Relaxed structures: amorphous Si14In7Se79

A learned potential made each cell by melting and quenching, and DFT then relaxed it at 0 K.

A cell of the glass, with its volume free (In6Se77Si14), relaxed in r2SCAN+rVV10:
97
Lattice="14.3786 0 0 0 14.3786 0 0 0 14.3786" pbc="T T T"
Se 5.803 13.322 0.041
In 1.971 7.539 0.468
Se 9.01 1.066 0.846
Se 13.088 6.862 0.845
Se 0.612 5.356 0.886
Se 12.069 2.844 1.124
Se 11.069 10.51 1.102
Se 6.066 9.576 1.181
Se 2.93 3.327 1.341
Si 7.178 14.311 1.576
Si 5.829 11.767 1.747
Si 2.525 11.109 1.823
Se 8.396 4.695 1.929
In 13.939 9.929 1.992
Se 0.609 12.297 2.012
Se 2.212 1.192 2.238
Si 8.214 2.492 2.468
Se 2.137 9.005 2.677
Se 6.147 1.598 2.778
Se 12.2 4.567 2.792
Se 7.723 12.456 2.825
Se 4.078 12.132 3.15
Se 11.359 12.698 3.354
Si 10.011 4.495 3.54
Se 12.409 8.564 3.572
Se 13.055 1.508 3.981
Se 1.055 1.774 4.16
Se 9.476 2.447 4.385
Se 3.433 5.65 4.422
Se 1.082 6.03 4.544
Se 10.254 6.259 4.925
Se 10.298 11.321 4.926
Se 12.638 13.87 5.029
Se 4.229 7.75 5.156
Se 12.162 9.989 5.449
Se 6.819 13.894 5.698
Se 3.981 1.61 5.994
Se 6.687 5.012 6.1
Se 7.649 8.386 6.169
Se 0.974 9.479 6.229
Si 8.552 6.294 6.463
Si 0.805 7.236 6.469
Se 4.523 10.582 6.61
Si 5.808 7.091 6.698
Se 11.886 3.526 6.988
Se 14.041 2.593 7.133
Se 3.205 3.501 7.084
Se 13.037 6.676 7.062
Se 5.872 0.935 7.258
In 6.665 11.796 7.37
Se 2.047 13.201 7.43
Se 10.396 2.007 7.946
Se 1.966 6.461 8.292
Se 8.885 10.832 8.273
Si 3.546 11.732 8.347
Se 9.9 12.967 8.441
Se 9.456 5.974 8.506
In 0.501 9.968 8.762
Se 5.292 7.283 8.86
Si 14.176 6.509 9.047
Se 13.628 12.311 9.059
Se 2.512 2.611 9.222
Si 0.231 2.898 9.321
Se 5.24 12.947 9.326
Se 8.32 0.027 9.367
In 7.115 5.578 9.615
Se 6.094 3.156 9.752
In 1.417 14.015 9.846
Se 2.716 10.464 10.011
Se 10.257 3.014 10.11
Se 13.654 8.281 10.335
Se 13.744 4.729 10.386
Se 14.051 1.328 10.829
Se 12.292 11.737 10.93
Se 10.776 1.227 11.497
Se 3.405 14.108 11.564
Se 8.647 0.209 11.686
Se 9.442 9.849 11.709
Si 5.629 3.869 11.844
Se 5.768 10.161 11.768
Se 10.898 6.698 12.012
Se 3.352 4.296 12.211
Se 6.975 5.652 12.251
Se 7.74 11.175 12.543
Se 13.688 12.106 12.788
Se 10.173 4.681 12.854
Se 4.03 7.47 13.338
Se 2.265 0.691 13.397
Se 5.816 2.2 13.419
Se 12.361 3.893 13.487
Se 10.088 8.416 13.497
Si 3.574 2.558 13.643
Si 4.69 9.578 13.739
Se 12.38 13.68 13.944
Se 14.062 8.712 13.979
Se 2.988 11.121 13.956
Se 10.431 12.383 14.333

A cell of the glass, with its volume free (In8Se80Si14), relaxed in r2SCAN+rVV10:
102
Lattice="14.4667 0 0 0 14.4667 0 0 0 14.4667" pbc="T T T"
Se 3.652 11.075 0
Se 1.862 9.623 0.123
Se 13.905 7.092 0.218
Se 10.463 4.288 0.418
Se 6.838 7.562 0.524
Se 9.811 11.435 0.456
In 2.74 7.186 0.676
Se 13.758 0.023 0.773
Se 8.685 0.644 1.002
Si 6.629 1.671 1.007
Se 3.035 3.463 1.266
Se 14.088 3.584 1.421
In 9.847 9.073 1.546
In 12.207 11.63 1.508
Si 9.291 2.743 1.67
Se 7.204 3.616 2.059
Si 11.961 4.004 2.131
Si 14.316 5.786 2.08
Se 5.035 0.429 2.169
Se 12.332 9.226 2.517
Se 7.271 11.865 2.679
Se 12.73 13.754 2.883
Si 3.589 2.022 2.983
Se 1.84 6.318 3.038
Se 0.988 10.504 3.209
Se 10.85 2.406 3.311
Se 4.626 9.268 3.344
Se 12.417 5.879 3.404
Se 1.749 0.709 3.557
Se 8.691 8.094 3.58
Si 5.767 11.097 4.174
Si 2.958 10.442 4.393
Se 3.977 12.481 4.544
Se 4.317 3.481 4.582
In 10.614 9.457 4.628
Si 8.279 12.394 4.697
Se 7.708 0.103 4.84
Se 10.513 12.077 4.85
Se 14.037 3.369 5.039
Se 14.213 11.162 5.12
Se 5.873 6.535 5.447
Se 1.034 1.536 5.614
Se 8.787 3.698 5.709
Se 7.086 10.927 6.042
Se 4.928 1.915 6.263
Se 14.176 9.097 6.281
Se 2.62 9.703 6.513
Se 11.61 0.601 6.69
In 9.04 1.304 6.681
In 3.812 7.421 6.773
Se 11.839 8.726 6.814
Se 12.825 3.364 7.029
Se 12.344 5.923 7.001
Si 6.761 6.773 7.517
Se 1.934 13.287 7.52
Se 1.91 5.823 7.653
Se 8.918 7.436 7.69
Se 3.257 2.447 7.841
In 9.508 4.911 7.819
Se 13.258 12.145 8.256
Si 11.568 13.679 8.493
Se 6.654 4.697 8.594
Se 9.745 12.321 8.576
Se 5.436 8.185 8.703
Se 3.935 13.528 8.735
Se 7.934 1.243 9.051
Se 13.226 6.138 9.159
Si 0.41 13.454 9.212
Se 0.525 9.494 9.528
Se 13.973 1.053 9.722
Se 10.669 3.653 9.755
Si 8.394 13.665 9.823
Se 4.24 3.101 9.902
Se 2.17 6.139 9.965
Se 6.65 12.176 10.071
Se 2.482 8.474 10.251
Se 3.406 11.941 10.389
Se 11.917 0.185 10.528
Se 11.373 5.739 10.584
Se 11.744 8.977 10.653
In 6.441 6.045 10.795
Se 2.713 1.473 10.854
Se 1.394 12.837 11.221
Se 7.666 8.299 11.366
Se 13.803 9.642 11.55
Se 8.979 13.91 12.051
Se 4.207 6.145 12.209
Si 6.973 12.869 12.229
Se 1.393 2.422 12.542
Se 8.038 4.859 12.604
Se 10.714 9.701 12.723
Se 5.038 10 12.856
Se 5.219 14.241 12.895
Si 8.16 7.026 13.14
Se 6.106 1.944 13.227
Se 1.142 5.986 13.449
Se 6.989 11.041 13.657
Se 10.373 7.561 13.8
Se 12.169 1.149 14.115
Se 14.023 12.315 14.206
Se 2.621 1.556 14.341
Se 5.14 5.958 14.435

A cell of the glass, with its volume free (In6Se78Si14), relaxed in r2SCAN+rVV10:
98
Lattice="14.3896 0 0 0 14.3896 0 0 0 14.3896" pbc="T T T"
Se 7.127 12.699 0.016
Si 13.167 10.185 0.4
Se 1.053 10.531 0.38
Se 13.852 2.623 0.489
Se 6.552 1.892 0.744
Se 3.22 3.344 0.855
Si 0.954 8.364 1.029
Se 11.83 13.631 1.135
Si 6.715 4.165 1.16
Se 13.09 8.122 1.373
Se 8.994 4.134 1.467
Se 14.3 4.555 1.635
Se 8.493 12.228 1.85
Se 0.779 0.724 1.894
Se 12.108 11.392 2.014
Se 7.163 8.341 2.111
Se 9.35 9.215 2.392
Si 2.679 1.919 2.546
Se 2.247 7.747 2.792
Se 4.411 0.53 3.082
Se 10.309 7.124 3.131
Se 5.812 4.838 3.152
Se 4.084 11.418 3.317
Se 12.639 4.497 3.353
Se 8.524 2.778 3.531
Se 9.788 0.74 3.723
Se 8.01 13.641 3.678
In 7.923 6.167 3.966
Si 0.485 1.019 4.19
Si 3.364 13.328 4.384
Se 1.869 2.827 4.478
Se 1.344 9.193 4.461
Se 13.738 6.222 4.636
Se 1.084 13.309 4.835
Se 12.808 1.59 4.932
Si 3.454 10.008 5.024
Se 9.584 4.067 5.091
Se 4.571 8.096 5.424
Se 7.434 11.056 5.426
Se 11.037 10.347 5.615
Se 12.154 13.793 5.697
In 10.513 7.821 5.751
Se 6.037 2.141 6.339
Se 13.255 10.322 6.316
Se 4.395 13.395 6.404
Se 12.366 6.184 6.514
Se 8.122 6.912 6.513
In 6.58 9.047 6.792
Se 3.3 11.334 6.942
Se 8.713 12.066 7.123
Se 8.001 1.241 7.185
Si 12.621 13.975 7.936
Se 1.207 1.234 8.083
Se 5.724 3.441 8.338
Se 3.452 4.117 8.302
Se 7.495 13.635 8.368
Se 0.085 4.468 8.547
Se 0.355 13.448 8.56
Se 11.924 1.638 8.682
Se 13.115 10.649 8.679
Se 3.549 6.378 8.847
Se 11.416 12.243 8.845
Se 11.047 5.373 9.235
Si 14.022 2.366 9.298
Se 6.234 9.711 9.276
Se 2.738 9.502 9.483
Se 9.956 9.007 9.729
Se 13.217 5.801 10.024
Se 7.254 6.373 10.387
Si 7.829 8.548 10.373
Se 3.246 1.336 10.761
Se 0.961 8.777 10.885
Se 5.128 12.39 11.027
Se 3.548 5.981 11.226
Si 3.431 10.87 11.23
In 9.453 5.354 11.312
Se 0.022 2.133 11.541
Se 1.69 12.307 11.67
Se 11.793 14.097 11.828
Se 5.043 2.344 11.948
Se 9.063 2.825 11.867
Si 3.456 13.731 11.864
Se 9.969 12.774 12.132
Si 2.544 7.783 12.19
In 10.396 8.964 12.295
Se 12.665 3.561 12.541
Se 7.754 9.504 12.566
Se 12.527 10.347 12.633
Se 4.014 9.406 12.897
Se 8.273 14.22 13.07
Se 10.714 2.65 13.483
Se 10.226 6.616 13.541
Se 6.125 5.297 13.689
Se 13.286 13.875 13.778
Se 1.602 6.691 13.95
Si 4.526 1.793 14.1
In 7.681 7.325 14.097
Se 3.615 14.098 14.13

A cell of the glass, with its volume free (In8Se80Si14), relaxed in r2SCAN+rVV10:
102
Lattice="14.4497 0 0 0 14.4497 0 0 0 14.4497" pbc="T T T"
Se 9.16 11.253 0.36
Se 5.651 4.119 0.535
Se 2.979 6.914 0.63
Se 6.799 11.076 0.619
Se 3.141 12.648 0.643
Se 2.987 1.899 0.695
Se 10.755 3.992 0.832
Se 10.531 0.1 0.902
Se 6.279 0.304 0.904
Si 9.482 2.096 0.927
Se 11.296 8.07 0.853
Se 13.539 8.684 0.973
In 1.051 14.32 0.987
Se 5.135 7.68 1.241
Se 13.67 1.979 1.4
Se 8.486 6.501 1.517
Se 13.415 12.677 1.487
Si 6.134 2.349 1.927
Si 6.336 5.834 1.886
Si 12.43 0.192 2.2
Se 1.704 4.365 2.183
Se 1.732 6.766 2.58
Se 8.239 2.494 2.81
Se 6.267 10.944 2.862
Se 1.31 9.874 3.09
Si 13.561 9.057 3.246
Se 4.521 2.583 3.547
Se 0.256 3.36 3.679
Si 8.544 6.336 3.825
Se 6.938 13.092 3.816
Se 1.445 14.43 3.765
Se 3.565 13.434 3.944
Se 6.441 5.447 4.142
Se 12.084 10.593 4.085
Se 8.918 8.534 4.205
In 13.977 12.57 4.292
Se 12.238 0.184 4.431
Se 13.125 7.18 4.402
Se 10.128 5.025 4.864
Si 1.952 9.848 5.316
Se 5.647 1.719 5.401
Se 4.195 10.482 5.461
Se 1.729 3.441 5.619
Se 5.346 8.431 5.799
Se 7.989 12.502 5.767
Se 4.093 14.444 6.011
Se 1.744 7.697 6.093
In 11.935 8.799 6.155
Se 8.909 1.61 6.352
Se 0.782 11.437 6.366
Se 8.7 3.944 6.476
Se 9.371 8.649 6.528
Se 12.808 3.639 6.737
Se 0.306 2.334 7.058
Si 3.743 7.644 7.22
Se 4.015 5.345 7.413
Se 6.148 12.417 7.426
Se 12.058 0.186 7.858
Se 11.938 12.277 8.013
Se 9.94 1.029 8.399
Se 13.317 9.083 8.378
Se 11.057 5.954 8.609
Si 12.932 4.694 8.763
Se 4.931 1.466 8.871
Se 7.37 11.009 8.867
Se 6.618 3.19 8.99
Se 7.157 6.633 9.035
Se 3.258 8.838 9.055
Si 5.432 5.158 9.18
Se 0.353 5.912 9.232
Se 1.455 13.437 9.23
Se 6.105 14.007 9.342
Si 11.81 7.921 9.602
Se 9.822 9.026 9.754
In 13.649 12.461 9.992
Se 2.408 2.979 10.145
In 5.373 9.818 10.112
Se 13.115 3.014 10.307
Si 0.621 4.214 10.754
Se 10.178 12.448 11.106
Se 4.677 5.567 11.303
Si 6.692 6.665 11.316
Se 12.404 7.396 11.746
In 2.109 13.071 11.693
Se 1.185 9.152 11.815
Se 12.059 13.725 11.763
In 9.758 7.518 11.864
Se 10.306 2.56 12.001
Se 4.194 11.337 12.005
Se 6.746 8.772 12.09
Se 4.333 0.352 12.177
Se -0.001 11.141 12.289
Se 8.269 5.562 12.516
In 2.155 2.271 12.636
Se 8.666 12.74 12.759
Se 0.387 0.317 12.851
Se 0.837 4.626 12.957
Se 3.118 9.485 13.049
Se 8.413 1.985 13.328
Se 12.034 3.181 13.493
Se 10.565 9.508 13.613
Si 4.178 0.078 14.415

A cell of the glass, with its volume free (In6Se78Si14), relaxed in r2SCAN+rVV10:
98
Lattice="14.4372 0 0 0 14.4372 0 0 0 14.4372" pbc="T T T"
Se 10.772 0.241 0.133
Se 0.807 8.747 0.206
Se 7.748 12.132 0.228
Se 6.864 9.98 0.261
Se 8.032 6.317 0.477
Si 9.342 1.931 0.775
Se 4.573 10.108 0.812
Si 11.928 7.773 0.998
Se 2.425 7.171 1.12
Se 10.796 3.626 1.218
Se 3.874 1.682 1.323
Se 4.807 13.928 1.338
Se 0.193 0.928 1.429
Se 1.663 11.858 1.646
In 6.096 5.162 1.853
Si 9.464 5.361 1.94
Se 13.657 9.079 1.887
Se 0.724 5.779 1.981
Se 9.368 11.685 2.009
Se 14.157 13.173 1.972
Si 9.979 13.85 2.116
Se 1.763 3.773 2.357
Se 8.267 0.881 2.505
Se 5.352 2.75 2.788
Se 11.06 6.791 2.848
Si 3.327 12.941 2.813
Se 4.539 6.705 3.304
Se 8.191 4.587 3.681
Se 4.535 11.2 3.741
Se 11.528 14.127 3.799
Se 7.519 9.029 4.036
Se 2.645 0.284 4.07
In 3.289 4.677 4.371
Se 1.967 8.791 4.605
Se 11.02 10.451 4.706
In 8.15 6.771 5.224
Se 14.154 8.53 5.328
Si 8.816 10.257 5.349
Si 10.675 12.647 5.291
Se 0.296 11.95 5.367
Se 8.304 12.569 5.42
Se 1.248 13.988 5.903
Se 10.607 6.9 6.048
Si 2.069 10.587 6.018
Se 4.099 11.622 6.049
Se 10.629 2.544 6.118
Se 4.044 2.925 6.14
Se 1.364 5.377 6.102
Se 4.841 7.796 6.661
Se 6.332 5.984 6.896
Se 7.009 2.363 7.23
Se 9.113 1.245 7.339
Se 11.463 13.167 7.324
Si 2.589 4.08 7.44
Si 14.363 8.641 7.614
Se 8.79 9.706 7.608
Se 11.735 3.878 7.666
Se 10.23 5.641 7.985
In 9.124 12.3 8.095
Se 12.398 9.673 8.164
Se 1.82 9.806 8.155
In 6.197 9.125 8.384
Se 1.599 2.41 8.721
Se 14.232 6.817 8.991
Se 3.545 5.302 9.177
Se 6.626 3.358 9.328
Se 5.173 11.308 9.331
Se 14.214 12.435 9.681
Se 7.074 7.196 9.911
Si 12.681 8.236 9.9
Se 12.693 1.203 9.996
Se 8.112 13.686 9.97
Si 3.144 3.308 10.148
Se 5.056 2.046 10.545
Se 9.543 2.926 10.611
Se 1.784 13.161 10.681
Se 10.81 7.244 10.757
Si 6.79 12.01 10.763
Se 12.51 13.396 10.918
Se 3.669 9.229 11.149
Se 8.479 10.49 11.178
Se 11.803 2.675 11.508
Se 13.398 9.423 11.734
Se 7.412 8.493 11.856
Se 2.029 3.701 12.14
Se 8.655 4.082 12.406
Se 2.91 7.409 12.403
Se 5.711 12.973 12.491
Si 11.804 8.06 12.629
Se 1.967 1.421 12.75
Se 5.012 6.385 12.852
In 3.858 11.162 12.943
Se 1.617 12.511 12.946
Se 14.207 1.273 13.561
Se 7.632 2.44 13.8
Se 12.626 6.308 13.852
Se 10.55 9.123 14.201
Se 4.271 4.746 14.257

A cell of the glass, with its volume free (In8Se80Si14), relaxed in r2SCAN+rVV10:
102
Lattice="14.7431 0 0 0 14.7431 0 0 0 14.7431" pbc="T T T"
Se 8.889 14.258 0.032
Se 6.971 1.85 0.108
Se 6.985 10.861 0.216
Se 11.606 9.539 0.343
Se 12.016 5.85 0.429
In 14.022 1.32 0.537
Se 6.379 5.177 0.71
Se 3.375 11.953 0.687
Se 2.153 4.304 0.779
Se 10.477 2.626 0.882
Se 2.718 8.253 0.968
Se 1.691 0.601 1.235
Si 8.059 12.57 1.294
Se 5.415 3.076 1.354
Se 12.613 13.985 1.369
Si 5.389 11.565 1.681
Se 12.136 7.677 1.94
Si 11.606 4.202 1.996
Si 2.846 10.249 2.104
Se 6.045 6.944 2.203
Se 14.574 7.439 2.215
Se 13.792 3.394 2.452
Se 8.177 7.783 2.535
Se 6.317 13.45 2.52
Se 9.695 11.74 2.565
Se 2.985 5.235 2.869
Se 0.921 13.848 2.898
In 10.551 14.191 2.914
Se 4.77 10.072 3.329
Se 0.972 10.758 3.306
Se 8.808 1.301 3.434
Se 10.576 4.945 3.833
Se 0.469 8.564 4.101
Se 13.157 1.885 4.187
Se 3.481 3.402 4.249
Se 11.898 11.2 4.749
Se 11.698 8.875 4.848
Se 1.692 14.678 4.922
In 8.068 7.5 5.178
Se 3.838 13.701 5.156
Se 6.632 5.279 5.277
Si 9.156 0.604 5.513
In 12.381 4.005 5.521
Se 14.043 6.042 5.611
Se 7.845 10.053 5.625
Se 11.287 14.43 5.613
Se 1.692 3.301 5.748
Se 3.245 6.786 6.094
Se 13.707 11.674 6.162
Se 7.737 13.652 6.231
Si 5.236 5.948 6.892
Se 9.735 6.541 6.99
Se 8.862 2.146 7.137
Si 2.472 4.919 7.203
Se 3.768 12.669 7.25
Se 3.646 10.308 7.324
In 10.294 12.515 7.284
In 11.346 8.756 7.456
Se 8.944 10.212 7.691
Si 13.736 5.765 7.827
Se 1.505 9.529 7.796
Si 8.115 0.208 8.149
Se 12.233 4.049 8.09
Se 4.438 4.194 8.133
Se 6.177 7.582 8.208
Se 12.575 11.323 8.195
Si 8.188 6.606 8.706
Se 0.998 5.196 8.902
Se 13.219 7.691 8.934
Se 6.161 0.892 9.089
Se 9.557 13.838 9.438
Se 8.069 4.496 9.516
Se 0.255 13.987 9.553
Se 14.004 1.397 9.737
Se 0.878 10.643 9.834
Se 2.532 14.205 10.012
Se 5.766 13.668 10.312
Se 9.016 7.731 10.506
Se 2.808 10.912 11.055
Si 9.319 5.532 11.165
Se 2.963 2.985 11.264
Se 11.547 5.174 11.359
Se 12.318 10.337 11.717
Si 13.193 1.188 11.895
Se 10.868 1.076 11.962
Se 3.254 8.95 12.301
Se 6.884 13.999 12.324
Se 2.783 14.105 12.364
Se 4.542 4.165 12.541
Se 1.974 1.565 12.814
Se 13.91 14.02 12.843
Se 10.612 11.315 13.042
Se 8.413 4.76 13.071
In 10.783 3.474 13.175
Se 14.556 7.616 13.198
Se 13.746 2.996 13.252
Se 5.332 0.634 13.555
Si 13.386 9.533 13.577
In 11.389 13.757 13.739
Se 3.085 5.54 13.769
Si 1.559 8.988 13.838
Se 0.392 10.917 14.158
